Relaxed crystal structures

YCF (C2/m), relaxed in r2SCAN:
{"group": "C2/m", "cell": {"a": 7.199, "b": 3.672, "c": 6.559, "beta": 102.01}, "sites": [["Y", "4i", 0.6798, 0, 0.2262], ["C", "4i", 0.9346, 0, 0.0594], ["F", "4i", 0.3183, 0, 0.4065]]}

Y9CN5F6 (Cm), relaxed in r2SCAN:
{"group": "Cm", "cell": {"a": 6.128, "b": 10.605, "c": 9.49, "beta": 102.41}, "sites": [["Y", "2a", 0, 0, 0], ["Y", "4b", 0.001, 0.333, 0], ["Y", "2a", 0.7638, 0, 0.2929], ["Y", "4b", 0.7653, 0.3339, 0.2929], ["Y", "2a", 0.236, 0, 0.7061], ["Y", "4b", 0.2357, 0.3333, 0.7052], ["C", "2a", 0.3861, 0, 0.1562], ["N", "4b", 0.3873, 0.3334, 0.1598], ["N", "2a", 0.6124, 0, 0.8346], ["N", "4b", 0.6119, 0.3332, 0.8346], ["F", "2a", 0.1406, 0, 0.4213], ["F", "4b", 0.1412, 0.3332, 0.4216], ["F", "2a", 0.8625, 0, 0.5846], ["F", "4b", 0.8621, 0.3336, 0.5846]]}

Y9ON6F5 (Cm), relaxed in r2SCAN:
{"group": "Cm", "cell": {"a": 6.117, "b": 10.597, "c": 9.356, "beta": 102.56}, "sites": [["Y", "2a", 0, 0, 0], ["Y", "4b", -0.0019, 0.3343, 0.0043], ["Y", "2a", 0.7798, 0, 0.3024], ["Y", "4b", 0.7577, 0.3402, 0.3022], ["Y", "2a", 0.2286, 0, 0.6913], ["Y", "4b", 0.2344, 0.3332, 0.7105], ["N", "2a", 0.3837, 0, 0.16], ["N", "4b", 0.3852, 0.3337, 0.1608], ["N", "2a", 0.6076, 0, 0.8392], ["N", "4b", 0.6124, 0.3351, 0.8392], ["O", "2a", 0.1391, 0, 0.4222], ["F", "4b", 0.1371, 0.3335, 0.4186], ["F", "2a", 0.8451, 0, 0.5869], ["F", "4b", 0.8674, 0.3257, 0.5871]]}

Y3ThN3F2 (R3m), relaxed in r2SCAN:
{"group": "R3m", "cell": {"a": 3.528, "c": 37.403}, "sites": [["Y", "3a", 0, 0, 0], ["Y", "3a", 0, 0, 0.4083], ["Y", "3a", 0, 0, 0.8152], ["Th", "3a", 0, 0, 0.2229], ["N", "3a", 0, 0, 0.6989], ["N", "3a", 0, 0, 0.1081], ["N", "3a", 0, 0, 0.5178], ["F", "3a", 0, 0, 0.3058], ["F", "3a", 0, 0, 0.9317]]}

Y3ThN3F2 (R3m), relaxed in r2SCAN:
{"group": "R3m", "cell": {"a": 3.545, "c": 36.822}, "sites": [["Y", "3a", 0, 0, 0], ["Y", "3a", 0, 0, 0.4085], ["Th", "3a", 0, 0, 0.8191], ["Y", "3a", 0, 0, 0.23], ["N", "3a", 0, 0, 0.6983], ["N", "3a", 0, 0, 0.1096], ["N", "3a", 0, 0, 0.5321], ["F", "3a", 0, 0, 0.3032], ["F", "3a", 0, 0, 0.9292]]}

Y8ThC2N4F6 (C2/m), relaxed in r2SCAN:
{"group": "C2/m", "cell": {"a": 6.219, "b": 10.719, "c": 9.539, "beta": 102.28}, "sites": [["Th", "2a", 0, 0, 0], ["Y", "4g", 0, 0.3335, 0], ["Y", "4i", 0.7648, 0, 0.3002], ["Y", "8j", 0.77, 0.3329, 0.299], ["C", "4i", 0.3887, 0, 0.1629], ["N", "8j", 0.3904, 0.3337, 0.167], ["F", "4i", 0.1416, 0, 0.4222], ["F", "8j", 0.1399, 0.3325, 0.4208]]}

Y7Th2C3N3F6 (Cm), relaxed in r2SCAN:
{"group": "Cm", "cell": {"a": 6.277, "b": 10.884, "c": 9.6, "beta": 102.54}, "sites": [["Y", "2a", 0, 0, 0], ["Th", "4b", 0.0008, 0.3335, 0.0006], ["Y", "2a", 0.7722, 0, 0.3042], ["Y", "4b", 0.7682, 0.3338, 0.3038], ["Y", "2a", 0.2331, 0, 0.6967], ["Y", "4b", 0.2339, 0.3347, 0.6951], ["N", "2a", 0.3927, 0, 0.169], ["C", "4b", 0.3876, 0.3329, 0.1636], ["C", "2a", 0.6122, 0, 0.8328], ["N", "4b", 0.6083, 0.333, 0.8264], ["F", "2a", 0.1436, 0, 0.4241], ["F", "4b", 0.1432, 0.3342, 0.4267], ["F", "2a", 0.8636, 0, 0.5794], ["F", "4b", 0.859, 0.3336, 0.5787]]}

Y4N2SF2 (R-3m), relaxed in r2SCAN:
{"group": "R-3m", "cell": {"a": 3.591, "c": 37.702}, "sites": [["S", "3a", 0, 0, 0], ["Y", "6c", 0, 0, 0.286], ["Y", "6c", 0, 0, 0.117], ["N", "6c", 0, 0, 0.4185], ["F", "6c", 0, 0, 0.186]]}

Y9C3O2NF6 (Cm), relaxed in r2SCAN:
{"group": "Cm", "cell": {"a": 6.239, "b": 10.797, "c": 9.422, "beta": 102.73}, "sites": [["Y", "2a", 0, 0, 0], ["Y", "4b", 0.0079, 0.3359, 0], ["Y", "2a", 0.7683, 0, 0.2893], ["Y", "4b", 0.7676, 0.3332, 0.2881], ["Y", "2a", 0.2448, 0, 0.6931], ["Y", "4b", 0.232, 0.3375, 0.6933], ["C", "2a", 0.3875, 0, 0.1461], ["C", "4b", 0.3875, 0.3334, 0.1468], ["N", "2a", 0.6106, 0, 0.8161], ["O", "4b", 0.6086, 0.3334, 0.8101], ["F", "2a", 0.1543, 0, 0.4319], ["F", "4b", 0.1467, 0.336, 0.4319], ["F", "2a", 0.8742, 0, 0.5893], ["F", "4b", 0.8655, 0.3304, 0.5893]]}

Y9C3O2NF6 (P1), relaxed in r2SCAN:
{"group": "P1", "cell": {"a": 6.178, "b": 6.181, "c": 9.503, "alpha": 96.14, "beta": 96.32, "gamma": 119.97}, "sites": [["Y", "1a", 0, 0, 0], ["Y", "1a", 0.6866, 0.3443, 0.0004], ["Y", "1a", 0.3446, 0.6723, 0.0007], ["Y", "1a", 0.7858, 0.7804, 0.2977], ["Y", "1a", 0.4429, 0.0969, 0.2962], ["Y", "1a", 0.1019, 0.4386, 0.2971], ["Y", "1a", 0.2448, 0.2483, 0.7029], ["Y", "1a", 0.9041, 0.5639, 0.702], ["Y", "1a", 0.588, 0.908, 0.7018], ["O", "1a", 0.4002, 0.3977, 0.1682], ["C", "1a", 0.0642, 0.7259, 0.1586], ["C", "1a", 0.7299, 0.0584, 0.1583], ["N", "1a", 0.6227, 0.6175, 0.8327], ["O", "1a", 0.2871, 0.9458, 0.827], ["C", "1a", 0.9577, 0.2849, 0.837], ["F", "1a", 0.1561, 0.1542, 0.4232], ["F", "1a", 0.8124, 0.4774, 0.4235], ["F", "1a", 0.4883, 0.8105, 0.4234], ["F", "1a", 0.8797, 0.8686, 0.5831], ["F", "1a", 0.5337, 0.1939, 0.5833], ["F", "1a", 0.2048, 0.5389, 0.5834]]}

Y8ThC2N4F6 (Cm), relaxed in r2SCAN:
{"group": "Cm", "cell": {"a": 6.204, "b": 10.768, "c": 9.535, "beta": 102.63}, "sites": [["Th", "2a", 0.0024, 0, 0.0002], ["Y", "4b", 0, 0.3335, -0.0003], ["Y", "2a", 0.7639, 0, 0.2979], ["Y", "4b", 0.7658, 0.3317, 0.2983], ["Y", "2a", 0.2357, 0, 0.6983], ["Y", "4b", 0.233, 0.3321, 0.6996], ["N", "2a", 0.3861, 0, 0.1627], ["C", "4b", 0.3866, 0.3342, 0.1577], ["N", "2a", 0.6082, 0, 0.8282], ["N", "4b", 0.6109, 0.3321, 0.8266], ["F", "2a", 0.1432, 0, 0.4278], ["F", "4b", 0.1419, 0.3334, 0.426], ["F", "2a", 0.8603, 0, 0.584], ["F", "4b", 0.8618, 0.3329, 0.5834]]}

Y7Th2C3N3F6 (P3m1), relaxed in r2SCAN:
{"group": "P3m1", "cell": {"a": 3.633, "c": 27.963}, "sites": [["Y", "1a", 0, 0, 0], ["C", "1b", "1/3", "2/3", 0.0484], ["Y", "1c", "2/3", "1/3", 0.097], ["F", "1a", 0, 0, 0.1367], ["F", "1c", "2/3", "1/3", 0.1884], ["Y", "1a", 0, 0, 0.2277], ["C", "1b", "1/3", "2/3", 0.2767], ["Y", "1c", "2/3", "1/3", 0.3247], ["F", "1a", 0, 0, 0.366], ["F", "1c", "2/3", "1/3", 0.4168], ["Y", "1a", 0, 0, 0.455], ["N", "1b", "1/3", "2/3", 0.4959], ["Y", "1c", "2/3", "1/3", 0.5529], ["N", "1a", 0, 0, 0.5975], ["Th", "1b", "1/3", "2/3", 0.6562], ["C", "1c", "2/3", "1/3", 0.7113], ["Th", "1a", 0, 0, 0.7652], ["N", "1b", "1/3", "2/3", 0.8287], ["Y", "1c", "2/3", "1/3", 0.8694], ["F", "1a", 0, 0, 0.9086], ["F", "1c", "2/3", "1/3", 0.9597]]}
